Relaxed crystal structures

Sb2Br9 (P-3m1), relaxed in r2SCAN+rVV10:
{"group": "P-3m1", "cell": {"a": 7.437, "c": 9.212}, "sites": [["Sb", "2d", "1/3", "2/3", 0.1928], ["Br", "3e", 0.5, 0, 0], ["Br", "6i", 0.1658, 0.8342, 0.3292]]}

Ba5SbI4 (I4/m), relaxed in r2SCAN+rVV10:
{"group": "I4/m", "cell": {"a": 11.029, "c": 6.949}, "sites": [["Ba", "2a", 0, 0, 0], ["Ba", "8h", 0.2122, 0.3997, 0], ["Sb", "2b", 0, 0, 0.5], ["I", "8h", 0.0958, 0.6957, 0]]}

Ba5SbTe2I2 (C2/m), relaxed in r2SCAN+rVV10:
{"group": "I2/m", "cell": {"a": 11.052, "b": 7.002, "c": 11.156, "beta": 89.83}, "sites": [["Ba", "2a", 0, 0, 0], ["Ba", "4i", 0.2034, 0, 0.4107], ["Ba", "4i", 0.6065, 0, 0.217], ["Sb", "2b", 0, 0.5, 0], ["Te", "4i", 0.0922, 0, 0.6981], ["I", "4i", 0.3052, 0, 0.1005]]}

Mg5SbI4 (I4/m), relaxed in r2SCAN+rVV10:
{"group": "I4/m", "cell": {"a": 9.929, "c": 6.056}, "sites": [["Mg", "2a", 0, 0, 0], ["Mg", "8h", 0.2289, 0.4075, 0], ["Sb", "2b", 0, 0, 0.5], ["I", "8h", 0.0947, 0.6946, 0]]}
